Relaxed point defects in Cd2ZnTe2Se (Cmc21)

Each is one defect in a periodic cell, named by the atoms that it adds and removes. Nearby atoms may have rearranged, and its site needn't be the most stable one. Unless it was free, the lattice is the bulk crystal's, which may come from another functional.

One Se vacancy (Cd16Se7Te16Zn8, charge +2), relaxed in r2SCAN:
47
Lattice="0 -7.6351 7.1929 0 -7.6351 -7.1929 13.3717 0 0" pbc="T T T"
Zn 6.687 -8.709 -3.785
Cd 2.152 -8.975 -3.601
Cd 11.22 -8.97 -3.595
Cd 4.644 -5.109 -3.536
Cd 8.725 -5.11 -3.545
Zn 13.366 -4.956 -2.976
Te 4.619 -10.069 -2.853
Te 8.753 -10.072 -2.858
Se 0 -10.298 -2.756
Te 2.159 -6.277 -2.807
Te 11.202 -6.276 -2.788
Se 6.685 -6.542 -2.641
Zn -0.001 -9.759 -0.438
Cd 2.622 -14.26 -0.258
Cd 10.749 -14.264 -0.251
Zn 6.685 -6.573 -0.171
Zn 6.684 -14.158 -0.149
Cd 4.637 -10.084 -0.064
Cd 8.734 -10.083 -0.071
Zn 13.368 -2.724 -0.117
Cd 4.644 -2.518 0.007
Cd 8.715 -2.516 -0.001
Cd 2.142 -6.297 0.053
Cd 11.224 -6.298 0.07
Te 4.643 -12.769 0.825
Te 8.725 -12.768 0.817
Te 2.122 -9.057 0.782
Te 11.247 -9.059 0.787
Te 4.626 -5.213 0.76
Te 8.739 -5.209 0.759
Te 2.111 -1.459 0.791
Te 11.251 -1.466 0.798
Se -0.001 -4.946 0.949
Se 6.68 -1.081 0.94
Se 6.686 -8.744 0.954
Zn 6.687 -8.692 3.426
Zn 0.003 -4.915 3.426
Cd 2.128 -8.999 3.606
Cd 11.242 -8.994 3.609
Cd 4.652 -5.139 3.568
Cd 8.724 -5.142 3.565
Te 2.114 -6.245 4.27
Te 11.263 -6.241 4.276
Te 4.613 -10.037 4.374
Te 8.758 -10.042 4.367
Se 13.369 -10.256 4.613
Se 6.687 -6.522 4.572

One Se vacancy (Cd16Se7Te16Zn8, charge +1, atomic moments summing to 0.4 μB), relaxed in r2SCAN:
47
Lattice="0 -7.6351 7.1929 0 -7.6351 -7.1929 13.3717 0 0" pbc="T T T"
Zn 6.675 -8.717 -3.778
Cd 4.641 -5.109 -3.67
Cd 8.737 -5.129 -3.698
Cd 2.128 -8.996 -3.639
Cd 11.242 -8.992 -3.643
Zn 13.367 -4.937 -3.011
Se 13.369 -10.331 -2.761
Te 4.602 -10.061 -2.826
Te 8.762 -10.056 -2.842
Te 2.166 -6.282 -2.811
Te 11.201 -6.289 -2.798
Se 6.687 -6.515 -2.685
Zn 13.366 -9.824 -0.43
Zn 6.685 -14.216 -0.183
Zn 6.688 -6.573 -0.196
Cd 1.817 -13.894 -0.007
Cd 11.591 -13.909 -0.013
Cd 4.639 -10.204 -0.009
Cd 8.724 -10.212 -0.023
Cd 2.152 -6.34 0.037
Zn 13.368 -2.717 -0.03
Cd 4.594 -2.484 -0.01
Cd 8.771 -2.49 -0.019
Cd 11.222 -6.344 0.052
Te 4.496 -12.921 0.717
Te 8.892 -12.932 0.692
Te 2.127 -9.082 0.799
Te 11.235 -9.09 0.807
Te 4.616 -5.207 0.764
Te 8.757 -5.208 0.77
Te 2.093 -1.363 0.752
Te 11.269 -1.365 0.756
Se 6.686 -8.765 0.932
Se 0.002 -4.978 0.911
Se 6.686 -1.127 0.937
Zn 6.687 -8.71 3.418
Zn 13.361 -4.981 3.362
Cd 2.106 -8.954 3.65
Cd 4.613 -5.136 3.59
Cd 8.761 -5.132 3.595
Cd 11.243 -8.964 3.65
Te 8.756 -10.076 4.346
Te 4.602 -10.056 4.353
Te 2.085 -6.216 4.351
Te 11.277 -6.229 4.354
Se 6.687 -6.525 4.54
Se 13.366 -10.252 4.653

One Se vacancy (Cd16Se7Te16Zn8, charge -3, atomic moments summing to 0.5 μB), relaxed in r2SCAN:
47
Lattice="0 -7.6351 7.1929 0 -7.6351 -7.1929 13.3717 0 0" pbc="T T T"
Cd 2.092 -8.919 -3.807
Zn 6.683 -8.783 -3.754
Zn 13.066 -5.017 -3.811
Cd 11.234 -9.003 -3.708
Cd 4.515 -5.201 -3.662
Cd 8.787 -5.209 -3.649
Se 0.035 -10.354 -2.904
Te 4.552 -10.097 -2.856
Te 1.987 -6.241 -2.864
Te 8.76 -10.116 -2.774
Se 6.64 -6.548 -2.667
Te 11.121 -6.407 -2.56
Se 13.306 -2.791 -2.624
Zn 0.207 -10.991 -0.495
Zn 6.684 -6.521 -0.17
Zn 6.761 -14.139 -0.086
Cd 1.63 -13.3 -0.099
Zn 13.315 -2.641 -0.119
Cd 4.603 -10.153 0.028
Cd 2.033 -6.428 -0.025
Cd 4.501 -2.419 0.002
Cd 8.861 -10.173 0.111
Cd 8.916 -2.419 0.058
Cd 11.166 -6.479 0.24
Te 2.056 -1.143 0.579
Te 4.567 -12.893 0.703
Te 8.968 -12.927 0.739
Te 2.018 -9.19 0.671
Te 4.542 -5.207 0.703
Te 11.315 -1.128 0.7
Te 11.42 -9.203 0.82
Se 13.325 -4.951 0.838
Se 6.71 -8.744 0.943
Te 8.721 -5.155 0.86
Se 6.693 -1.139 0.943
Cd 12.184 -12.744 0.966
Zn 13.315 -4.987 3.297
Cd 2.001 -9.083 3.522
Zn 6.689 -8.753 3.456
Cd 11.286 -8.874 3.631
Cd 4.576 -5.215 3.558
Cd 8.906 -5.242 3.706
Te 2.082 -6.342 4.194
Te 4.569 -10.101 4.329
Te 8.773 -10.108 4.389
Se 6.693 -6.546 4.565
Te 11.366 -6.235 4.592

One Te vacancy (Cd16Se8Te15Zn8, charge +2), relaxed in r2SCAN:
47
Lattice="0 -7.6351 7.1929 0 -7.6351 -7.1929 13.3717 0 0" pbc="T T T"
Zn 12.895 -4.628 -3.947
Cd 2.134 -9.616 -3.763
Zn 6.752 -8.735 -3.826
Cd 11.231 -9 -3.683
Cd 5.167 -4.877 -3.747
Cd 8.864 -5.204 -3.581
Te 4.666 -10.064 -2.815
Te 8.781 -10.075 -2.82
Te 11.36 -6.312 -2.787
Se 13.295 -10.356 -2.639
Se 6.758 -6.582 -2.623
Zn 6.702 -14.173 -0.172
Zn 13.306 -10.317 -0.167
Zn 13.354 -2.708 -0.152
Zn 6.724 -6.569 -0.136
Cd 2.072 -13.9 0.017
Cd 11.22 -13.936 -0.021
Cd 4.638 -10.112 0.02
Cd 8.776 -10.116 0.003
Cd 8.77 -2.483 -0.032
Cd 4.602 -2.434 0.016
Cd 11.239 -6.289 0.053
Te 2.096 -9.044 0.681
Cd 2.115 -6.285 0.667
Te 4.631 -5.166 0.738
Te 2.077 -1.355 0.742
Te 11.266 -1.382 0.72
Te 4.578 -12.846 0.766
Te 8.761 -12.826 0.786
Te 11.259 -9.001 0.779
Te 8.762 -5.179 0.768
Se 13.328 -12.533 0.906
Se 6.698 -1.095 0.92
Se 6.693 -8.745 0.968
Se 13.318 -4.888 0.991
Zn 6.702 -8.718 3.448
Cd 2.071 -8.965 3.511
Zn 13.297 -4.941 3.49
Cd 11.245 -8.976 3.61
Cd 4.647 -5.169 3.6
Cd 8.772 -5.146 3.588
Te 8.761 -10.111 4.346
Te 4.56 -10.007 4.384
Te 11.241 -6.278 4.366
Te 2.095 -6.246 4.361
Se 0.026 -10.333 4.545
Se 6.707 -6.534 4.553

One Te vacancy (Cd16Se8Te15Zn8, charge -2), loosely relaxed in r2SCAN:
47
Lattice="0 -7.6351 7.1929 0 -7.6351 -7.1929 13.3717 0 0" pbc="T T T"
Zn 6.725 -8.792 -3.697
Cd 2.914 -7.827 -3.677
Cd 8.764 -5.178 -3.603
Cd 11.388 -9.091 -3.469
Cd 4.393 -5.529 -3.538
Zn 0.136 -5.106 -3.299
Te 4.603 -10.124 -2.902
Te 8.827 -10.152 -2.8
Te 11.199 -6.319 -2.759
Se 0.172 -10.294 -2.596
Se 6.771 -6.587 -2.602
Cd 1.519 -6.334 -1.309
Zn 6.622 -14.168 -0.185
Zn 0.073 -10.425 -0.127
Cd 4.502 -10.045 -0.081
Zn 6.622 -6.494 -0.107
Cd 2.124 -13.914 -0.024
Cd 8.774 -10.095 0.042
Zn 0.002 -2.706 -0.048
Cd 4.526 -2.542 0.008
Cd 11.391 -13.867 0.136
Cd 11.301 -6.27 0.099
Cd 8.774 -2.474 0.067
Te 2.043 -8.784 0.585
Te 4.369 -5.315 0.557
Te 4.609 -12.743 0.741
Te 8.778 -12.849 0.752
Te 11.297 -9.046 0.833
Te 8.761 -5.21 0.843
Te 11.269 -1.352 0.855
Te 2.099 -1.314 0.914
Se 6.651 -8.752 0.957
Se 0.044 -4.926 0.966
Se 6.647 -1.109 0.953
Se 0.112 -12.569 1.212
Cd 2.109 -8.954 3.445
Zn 6.605 -8.856 3.45
Cd 4.522 -5.188 3.382
Zn 13.361 -4.804 3.443
Cd 11.321 -9.009 3.671
Cd 8.763 -5.273 3.689
Te 4.507 -10.282 4.31
Te 2.067 -6.267 4.345
Te 8.771 -10.094 4.407
Se 6.577 -6.608 4.509
Te 11.314 -6.268 4.463
Se 0.063 -10.354 4.622

One Te vacancy (Cd16Se8Te15Zn8, charge +1, atomic moments summing to 0.5 μB), relaxed in r2SCAN:
47
Lattice="0 -7.6351 7.1929 0 -7.6351 -7.1929 13.3717 0 0" pbc="T T T"
Zn 12.79 -4.548 -3.94
Cd 2.144 -9.796 -3.777
Zn 6.753 -8.743 -3.831
Cd 5.272 -4.827 -3.77
Cd 11.232 -9.013 -3.691
Cd 8.88 -5.231 -3.589
Te 4.703 -10.085 -2.795
Te 8.783 -10.077 -2.815
Te 11.359 -6.333 -2.782
Se 13.259 -10.373 -2.62
Se 6.786 -6.601 -2.621
Zn 6.681 -14.149 -0.168
Zn 13.296 -10.333 -0.155
Cd 2.024 -13.882 -0.092
Zn 6.746 -6.569 -0.136
Zn 0.002 -2.685 -0.136
Cd 11.233 -13.915 0.005
Cd 4.652 -10.156 0.036
Cd 8.784 -10.108 0.016
Cd 8.764 -2.473 -0.03
Cd 4.569 -2.427 0.032
Cd 11.219 -6.278 0.051
Te 2.102 -9.068 0.632
Te 4.66 -5.162 0.679
Te 11.259 -1.372 0.717
Te 4.564 -12.871 0.791
Te 8.755 -12.82 0.781
Te 11.261 -8.986 0.793
Te 8.76 -5.164 0.785
Te 2.074 -1.34 0.786
Se 13.299 -12.509 0.949
Se 6.692 -1.087 0.915
Se 6.696 -8.746 0.975
Cd 2.117 -6.287 0.969
Se 13.27 -4.869 0.96
Zn 13.259 -4.917 3.439
Cd 2.076 -8.994 3.453
Zn 6.703 -8.722 3.453
Cd 4.704 -5.155 3.532
Cd 11.24 -8.979 3.616
Cd 8.793 -5.144 3.6
Te 2.108 -6.233 4.177
Te 8.76 -10.13 4.347
Te 4.555 -9.986 4.391
Te 11.248 -6.286 4.379
Se 0.031 -10.29 4.568
Se 6.726 -6.537 4.552

One Te vacancy (Cd16Se8Te15Zn8, charge -1, atomic moments summing to 0.5 μB), relaxed in r2SCAN:
47
Lattice="0 -7.6351 7.1929 0 -7.6351 -7.1929 13.3717 0 0" pbc="T T T"
Zn 12.952 -4.634 -3.921
Zn 6.718 -8.796 -3.709
Cd 11.397 -9.079 -3.587
Cd 8.771 -5.194 -3.59
Cd 4.248 -5.614 -3.471
Cd 2.477 -7.894 -3.181
Te 4.556 -10.049 -2.878
Te 8.848 -10.115 -2.821
Te 11.316 -6.295 -2.809
Se 0.241 -10.195 -2.699
Se 6.716 -6.577 -2.628
Cd 2.076 -6.479 -0.648
Zn 0.036 -10.338 -0.25
Zn 6.617 -14.218 -0.156
Cd 4.596 -10.167 -0.06
Zn 6.672 -6.555 -0.142
Cd 2.164 -13.996 -0.012
Cd 11.258 -13.94 -0.018
Cd 8.784 -10.108 0.022
Zn 0.071 -2.7 -0.039
Cd 8.751 -2.506 0.001
Cd 11.348 -6.229 0.067
Cd 4.469 -2.478 0.056
Te 4.481 -5.281 0.666
Te 8.751 -12.857 0.756
Te 4.594 -12.838 0.833
Te 2.115 -9.047 0.769
Te 11.306 -9.004 0.76
Te 8.786 -5.226 0.792
Te 11.267 -1.397 0.766
Se 13.365 -12.549 0.914
Se 0.155 -4.963 0.887
Se 6.665 -8.777 0.967
Se 6.658 -1.153 0.959
Te 2.07 -1.305 1.069
Zn 0.081 -4.767 3.386
Zn 6.604 -8.848 3.465
Cd 4.52 -5.159 3.518
Cd 2.198 -9.011 3.57
Cd 11.315 -8.91 3.609
Cd 8.736 -5.229 3.638
Te 11.33 -6.177 4.341
Te 4.565 -10.324 4.396
Te 8.806 -10.083 4.353
Te 2.061 -6.287 4.365
Se 6.597 -6.595 4.53
Se 0.047 -10.318 4.597

One Te vacancy (Cd16Se8Te15Zn8, charge -3, atomic moments summing to 0.5 μB), loosely relaxed in r2SCAN:
47
Lattice="0 -7.6351 7.1929 0 -7.6351 -7.1929 13.3717 0 0" pbc="T T T"
Zn 6.694 -8.786 -3.704
Cd 2.887 -7.83 -3.578
Cd 4.342 -5.509 -3.574
Cd 8.822 -5.228 -3.588
Cd 11.379 -9.047 -3.455
Zn 0.376 -5.078 -3.26
Te 4.603 -10.158 -2.914
Te 8.81 -10.122 -2.794
Te 11.295 -6.283 -2.77
Se 0.154 -10.297 -2.617
Se 6.753 -6.57 -2.62
Cd 1.693 -6.367 -1.299
Zn 6.628 -14.173 -0.185
Zn 0.092 -10.451 -0.149
Cd 4.468 -10.051 -0.084
Zn 6.602 -6.5 -0.126
Cd 2.105 -13.915 -0.041
Zn 13.37 -2.68 -0.022
Cd 4.502 -2.561 0.028
Cd 8.773 -2.474 0.047
Cd 11.405 -13.848 0.097
Cd 8.774 -10.093 0.058
Cd 11.306 -6.272 0.075
Te 4.338 -5.345 0.554
Te 4.607 -12.75 0.706
Te 2.039 -8.823 0.654
Te 8.78 -12.853 0.753
Te 11.297 -9.048 0.821
Te 8.74 -5.211 0.831
Te 11.246 -1.33 0.864
Se 6.636 -1.121 0.948
Se 6.635 -8.757 0.955
Se 0.044 -4.924 0.958
Te 2.103 -1.301 0.956
Se 0.107 -12.564 1.167
Zn 6.603 -8.861 3.45
Cd 4.507 -5.212 3.387
Zn 13.349 -4.803 3.423
Cd 2.071 -9.024 3.478
Cd 11.299 -8.977 3.661
Cd 8.734 -5.234 3.678
Te 4.519 -10.275 4.341
Te 2.049 -6.294 4.332
Te 8.766 -10.113 4.384
Te 11.272 -6.243 4.43
Se 6.583 -6.615 4.503
Se 13.369 -10.287 4.672

One interstitial Se atom (Cd16Se9Te16Zn8, charge -2), loosely relaxed in r2SCAN:
49
Lattice="0 -7.6351 7.1929 0 -7.6351 -7.1929 13.3717 0 0" pbc="T T T"
Se 6.695 -8.173 -6.451
Zn 6.687 -8.926 -4.005
Zn 0.001 -4.901 -3.843
Cd 2.057 -8.997 -3.636
Cd 11.329 -9 -3.627
Cd 8.716 -5.187 -3.565
Cd 4.647 -5.192 -3.548
Te 11.311 -6.258 -2.951
Te 2.052 -6.262 -2.943
Se 0.007 -10.417 -2.666
Te 4.482 -9.965 -2.673
Te 8.896 -9.965 -2.68
Se 6.686 -6.66 -2.704
Zn 6.69 -13.729 -0.347
Zn -0.001 -10.529 -0.19
Zn 6.682 -6.585 -0.206
Cd 2.183 -13.998 -0.05
Cd 1.903 -6.505 -0.126
Cd 11.465 -6.475 -0.14
Zn 0.004 -2.755 -0.146
Cd 11.193 -14.008 -0.033
Cd 4.527 -9.964 0.108
Cd 8.873 -9.948 0.103
Cd 4.839 -2.516 0.17
Cd 8.537 -2.528 0.168
Te 4.36 -5.481 0.524
Te 9.003 -5.481 0.53
Te 2.162 -1.462 0.729
Te 11.211 -1.472 0.738
Te 4.538 -12.673 0.798
Te 8.838 -12.66 0.782
Se 0.001 -12.715 0.876
Te 1.965 -9.126 0.86
Te 11.425 -9.091 0.863
Se 0.003 -4.957 0.949
Se 6.694 -8.74 1.023
Se 6.681 -3.46 1.983
Cd 4.679 -4.98 3.342
Cd 8.704 -4.98 3.347
Zn 6.687 -8.715 3.517
Zn 0.002 -5.016 3.452
Cd 2.13 -8.984 3.687
Cd 11.246 -8.977 3.692
Te 2.18 -6.241 4.316
Te 11.201 -6.236 4.334
Se 6.69 -6.43 4.427
Te 4.625 -10.099 4.47
Te 8.75 -10.098 4.464
Se 0.001 -10.368 4.553

One interstitial Se atom (Cd16Se9Te16Zn8, charge -1, atomic moments summing to 0.6 μB), loosely relaxed in r2SCAN:
49
Lattice="0 -7.6351 7.1929 0 -7.6351 -7.1929 13.3717 0 0" pbc="T T T"
Se 6.678 -8.33 -6.396
Zn 6.578 -8.913 -3.929
Zn 0.012 -4.882 -3.833
Cd 11.288 -8.997 -3.681
Cd 2.003 -8.942 -3.616
Cd 4.668 -5.188 -3.561
Cd 8.757 -5.191 -3.591
Te 11.328 -6.273 -2.961
Te 2.088 -6.213 -2.901
Te 8.819 -10.03 -2.803
Se 13.339 -10.384 -2.671
Se 6.711 -6.65 -2.709
Te 4.418 -9.942 -2.648
Zn 6.707 -13.852 -0.279
Zn 0.001 -10.469 -0.193
Zn 6.781 -6.584 -0.224
Cd 11.525 -6.457 -0.158
Zn 13.366 -2.72 -0.17
Cd 1.984 -6.372 -0.095
Cd 2.184 -13.962 -0.033
Cd 11.248 -13.984 -0.045
Cd 8.815 -10.02 0.019
Cd 4.533 -9.978 0.137
Cd 8.561 -2.594 0.134
Cd 4.739 -2.449 0.1
Te 9.061 -5.448 0.535
Te 4.526 -5.361 0.595
Te 11.198 -1.454 0.695
Te 2.126 -1.418 0.748
Te 4.576 -12.702 0.792
Te 8.847 -12.719 0.76
Te 11.361 -9.09 0.791
Te 1.984 -9.022 0.834
Se 0.027 -12.655 0.887
Se 0.031 -4.916 0.948
Se 6.708 -8.732 1.006
Se 6.613 -3.625 2.084
Cd 8.718 -5.123 3.371
Zn 0.002 -4.976 3.448
Zn 6.691 -8.755 3.507
Cd 4.64 -5.019 3.544
Cd 11.23 -8.977 3.63
Cd 2.105 -8.971 3.662
Te 2.152 -6.235 4.333
Te 11.232 -6.247 4.321
Te 4.596 -10.098 4.423
Te 8.756 -10.118 4.437
Se 13.353 -10.344 4.534
Se 6.687 -6.508 4.49

One interstitial Te atom (Cd16Se8Te17Zn8, charge -2), loosely relaxed in r2SCAN:
49
Lattice="0 -7.6351 7.1929 0 -7.6351 -7.1929 13.3717 0 0" pbc="T T T"
Se 6.695 -8.063 -6.452
Zn 6.686 -8.787 -3.963
Zn 0 -4.911 -3.824
Cd 2.071 -9.009 -3.588
Cd 11.314 -9.014 -3.579
Cd 4.627 -5.205 -3.514
Cd 8.729 -5.198 -3.534
Te 2.04 -6.273 -2.911
Te 11.316 -6.268 -2.926
Se 0.007 -10.426 -2.644
Te 4.482 -9.977 -2.63
Te 8.892 -9.978 -2.633
Se 6.685 -6.634 -2.641
Zn 6.69 -13.642 -0.341
Zn 0.006 -10.576 -0.178
Cd 1.861 -6.569 -0.103
Zn 6.681 -6.595 -0.115
Cd 11.503 -6.523 -0.122
Zn 0.002 -2.775 -0.122
Cd 2.196 -13.996 0.005
Cd 11.174 -14.007 0.026
Cd 4.513 -9.937 0.146
Cd 8.89 -9.911 0.145
Cd 4.778 -2.412 0.126
Cd 8.59 -2.42 0.126
Te 4.3 -5.544 0.532
Te 9.057 -5.537 0.547
Te 4.528 -12.647 0.839
Te 8.846 -12.624 0.823
Te 2.136 -1.455 0.772
Te 11.233 -1.469 0.779
Se 13.37 -12.742 0.906
Te 1.941 -9.166 0.899
Te 11.46 -9.125 0.89
Se 0.005 -4.968 0.979
Se 6.693 -8.753 1.083
Te 6.675 -3.45 1.924
Cd 4.588 -5.045 3.374
Cd 8.796 -5.041 3.387
Zn 0.002 -5.01 3.468
Zn 6.688 -8.693 3.579
Cd 2.112 -9.001 3.709
Cd 11.265 -8.991 3.706
Se 6.689 -6.404 4.445
Te 2.149 -6.267 4.367
Te 11.234 -6.26 4.388
Te 4.617 -10.099 4.473
Te 8.761 -10.098 4.47
Se -0.001 -10.39 4.589

One interstitial Te atom (Cd16Se8Te17Zn8, charge -1, atomic moments summing to 0.6 μB), loosely relaxed in r2SCAN:
49
Lattice="0 -7.6351 7.1929 0 -7.6351 -7.1929 13.3717 0 0" pbc="T T T"
Se 6.643 -8.363 -6.201
Zn 0.002 -4.875 -3.771
Zn 6.755 -8.622 -3.732
Cd 2.124 -8.984 -3.648
Cd 11.276 -8.936 -3.529
Cd 4.556 -5.124 -3.528
Cd 8.712 -5.064 -3.546
Te 4.631 -10.06 -2.898
Te 2.04 -6.276 -2.852
Te 11.251 -6.17 -2.877
Se 0.038 -10.339 -2.671
Te 8.802 -9.902 -2.627
Se 6.655 -6.445 -2.552
Zn 0.142 -10.538 -0.198
Zn 0.028 -2.684 -0.187
Zn 6.615 -13.87 -0.143
Cd 4.358 -10.205 -0.105
Zn 6.548 -6.635 -0.062
Cd 11.435 -6.414 -0.1
Cd 8.883 -1.998 -0.051
Cd 2.081 -14.096 -0.026
Cd 11.185 -13.779 0.036
Cd 1.853 -6.357 -0.036
Cd 8.738 -9.733 0.191
Cd 4.837 -2.574 0.164
Te 11.521 -9.208 0.738
Te 4.303 -5.349 0.709
Te 2.194 -1.508 0.74
Te 4.432 -12.81 0.835
Te 8.738 -12.59 0.806
Te 2.018 -9.029 0.801
Te 11.407 -1.232 0.816
Se 0.059 -12.672 0.952
Se 6.296 -8.913 1.035
Te 8.98 -6.774 1.039
Se 13.271 -4.86 0.962
Te 7.576 -4.011 1.223
Zn 13.342 -4.904 3.45
Cd 11.301 -8.878 3.523
Zn 6.602 -8.7 3.475
Cd 4.565 -5.155 3.513
Cd 2.132 -8.994 3.629
Cd 8.719 -5.025 3.644
Te 8.793 -9.947 4.352
Te 2.063 -6.259 4.35
Te 11.233 -6.171 4.402
Se 13.357 -10.311 4.539
Te 4.593 -10.074 4.515
Se 6.629 -6.466 4.584

Te in place of one Zn atom (Cd16Se8Te17Zn7, charge +2), relaxed in r2SCAN:
48
Lattice="0 -7.6351 7.1929 0 -7.6351 -7.1929 13.3717 0 0" pbc="T T T"
Zn 6.684 -8.712 -3.791
Te 0 -4.833 -3.774
Cd 2.116 -9.115 -3.645
Cd 11.24 -9.103 -3.639
Cd 4.68 -5.101 -3.637
Cd 8.69 -5.107 -3.635
Te 4.617 -10.05 -2.815
Te 8.742 -10.056 -2.816
Se 13.364 -10.345 -2.685
Te 2.187 -6.356 -2.707
Te 11.179 -6.358 -2.693
Se 6.681 -6.54 -2.644
Zn 6.685 -14.177 -0.162
Zn 13.37 -10.334 -0.232
Zn 6.685 -6.571 -0.165
Cd 2.219 -13.988 -0.117
Cd 11.15 -13.995 -0.101
Cd 4.617 -10.112 0.004
Cd 8.749 -10.111 0.004
Zn 0.001 -2.668 0.032
Cd 4.627 -2.49 0.005
Cd 8.735 -2.496 -0.002
Cd 2.119 -6.307 0.214
Cd 11.255 -6.317 0.223
Se 0 -12.669 0.595
Te 2.08 -9.069 0.748
Te 4.602 -12.827 0.761
Te 8.765 -12.826 0.763
Te 11.287 -9.077 0.764
Te 4.626 -5.195 0.763
Te 8.747 -5.199 0.758
Te 2.14 -1.37 0.77
Te 11.224 -1.381 0.772
Se 6.684 -1.094 0.94
Se 6.682 -8.743 0.955
Se 13.37 -4.915 0.972
Zn 6.684 -8.71 3.423
Zn 13.37 -4.917 3.446
Cd 2.185 -8.926 3.552
Cd 11.18 -8.918 3.566
Cd 4.64 -5.136 3.592
Cd 8.729 -5.138 3.583
Te 2.12 -6.227 4.288
Te 11.247 -6.222 4.3
Te 4.606 -10.063 4.375
Te 8.758 -10.066 4.369
Se 6.685 -6.533 4.557
Se 0 -10.083 4.73

Cd in place of one Se atom (Cd17Se7Te16Zn8, charge +4), relaxed in r2SCAN:
48
Lattice="0 -7.6351 7.1929 0 -7.6351 -7.1929 13.3717 0 0" pbc="T T T"
Zn 6.685 -8.783 -3.86
Cd 11.275 -8.928 -3.688
Cd 2.223 -9.001 -3.642
Cd 4.582 -5.084 -3.574
Cd 8.432 -5.181 -3.423
Te 4.655 -10.121 -2.88
Te 8.814 -10.025 -2.933
Te 11.211 -6.181 -2.869
Zn 0.113 -4.924 -2.942
Se 0.028 -10.242 -2.812
Te 2.182 -6.322 -2.798
Se 6.521 -6.658 -2.635
Zn 0.11 -9.798 -0.493
Cd 2.665 -14.262 -0.269
Cd 10.778 -14.315 -0.29
Zn 6.597 -14.302 -0.225
Cd 8.689 -10.074 -0.184
Zn 6.641 -6.647 -0.179
Cd 4.668 -10.15 -0.108
Zn 0.102 -2.729 -0.138
Cd 2.241 -6.381 0.048
Cd 4.679 -2.567 -0.019
Cd 8.807 -2.618 -0.001
Cd 11.306 -6.119 0.094
Te 8.751 -5.321 0.71
Te 11.314 -1.506 0.729
Te 4.72 -12.81 0.807
Te 8.753 -12.784 0.827
Te 11.306 -9.171 0.77
Te 2.185 -9.122 0.777
Te 4.673 -5.235 0.772
Te 2.184 -1.47 0.767
Se 6.697 -8.797 0.936
Se 0.117 -4.958 0.93
Se 6.765 -1.167 0.878
Cd 10.801 -11.488 2.46
Zn 6.695 -8.693 3.379
Zn 0.11 -4.855 3.413
Cd 8.726 -5.097 3.513
Cd 2.214 -8.978 3.586
Cd 4.681 -5.177 3.565
Cd 11.381 -8.737 3.687
Te 8.844 -10.035 4.315
Te 2.145 -6.244 4.266
Te 11.293 -6.067 4.286
Te 4.678 -10.046 4.366
Se 6.76 -6.541 4.538
Se 0.053 -10.219 4.585

Cd in place of one Se atom (Cd17Se7Te16Zn8, charge -2), relaxed in r2SCAN:
48
Lattice="0 -7.6351 7.1929 0 -7.6351 -7.1929 13.3717 0 0" pbc="T T T"
Cd 2.088 -8.886 -3.684
Zn 6.64 -8.764 -3.741
Cd 11.207 -8.893 -3.604
Cd 8.846 -5.254 -3.627
Cd 4.563 -5.179 -3.581
Zn 0.118 -4.7 -3.555
Se 13.365 -10.315 -2.837
Te 4.542 -10.064 -2.78
Te 8.737 -10.094 -2.79
Se 6.679 -6.548 -2.651
Te 11.318 -6.256 -2.663
Te 2.117 -6.237 -2.68
Se 0.008 -2.548 -2.385
Zn 0.637 -10.708 -0.471
Cd 11.315 -13.951 -0.223
Cd 1.7 -13.101 -0.182
Zn 6.676 -6.542 -0.165
Zn 6.549 -14.168 -0.097
Cd 8.701 -2.576 -0.008
Cd 8.856 -10.2 0.07
Cd 4.631 -10.139 0.088
Cd 11.296 -6.563 0.13
Cd 2.175 -6.204 0.12
Zn 13.365 -2.576 0.066
Cd 4.384 -2.316 0.055
Te 8.661 -12.927 0.741
Te 11.512 -9.393 0.708
Te 1.986 -0.983 0.729
Te 4.448 -12.865 0.789
Te 2.179 -8.915 0.799
Te 8.784 -5.295 0.771
Te 4.66 -5.065 0.783
Te 11.114 -1.408 0.782
Se 13.347 -4.915 0.893
Se 6.741 -8.748 0.962
Se 6.623 -1.141 0.96
Cd 12.75 -12.342 1.289
Zn 0.001 -4.925 3.34
Cd 11.307 -9.109 3.514
Zn 6.683 -8.745 3.454
Cd 2.071 -9.026 3.621
Cd 8.719 -5.175 3.599
Cd 4.566 -5.148 3.611
Te 11.227 -6.345 4.109
Te 8.767 -10.132 4.341
Te 2.081 -6.279 4.273
Te 4.591 -10.082 4.4
Se 6.636 -6.552 4.58

Cd in place of one Se atom (Cd17Se7Te16Zn8, charge +3, atomic moments summing to 0.5 μB), relaxed in r2SCAN:
48
Lattice="0 -7.6351 7.1929 0 -7.6351 -7.1929 13.3717 0 0" pbc="T T T"
Zn 6.682 -8.727 -3.806
Cd 11.24 -8.969 -3.622
Cd 2.191 -8.944 -3.645
Cd 4.606 -5.11 -3.552
Cd 8.658 -5.145 -3.452
Zn 13.343 -4.929 -3.211
Te 4.628 -10.087 -2.88
Te 8.77 -10.053 -2.877
Te 2.114 -6.25 -2.855
Se 0.032 -10.264 -2.785
Te 11.186 -6.288 -2.701
Se 6.628 -6.572 -2.647
Zn 0.077 -9.78 -0.471
Zn 6.652 -14.273 -0.204
Cd 2.682 -14.238 -0.242
Cd 10.916 -14.214 -0.243
Zn 6.684 -6.597 -0.187
Cd 4.651 -10.087 -0.099
Cd 8.693 -10.076 -0.102
Zn 0.024 -2.732 -0.127
Cd 2.166 -6.298 -0.005
Cd 4.663 -2.544 -0.016
Cd 8.783 -2.533 -0.03
Cd 11.277 -6.233 0.196
Te 4.647 -5.229 0.743
Te 4.743 -12.765 0.813
Te 8.752 -12.785 0.846
Te 11.281 -9.143 0.806
Te 2.154 -9.046 0.775
Te 8.753 -5.235 0.754
Te 2.144 -1.461 0.755
Te 11.284 -1.446 0.779
Se 6.728 -1.138 0.921
Se 6.688 -8.75 0.951
Se 0.062 -4.937 0.971
Cd 11.541 -11.989 1.805
Zn 6.683 -8.708 3.416
Cd 4.653 -5.155 3.545
Zn 0.073 -4.887 3.451
Cd 2.147 -8.992 3.602
Cd 8.721 -5.119 3.563
Cd 11.271 -8.902 3.703
Te 8.785 -10.045 4.338
Te 2.138 -6.251 4.29
Te 11.283 -6.165 4.272
Te 4.625 -10.049 4.36
Se 0.011 -10.258 4.599
Se 6.71 -6.533 4.551
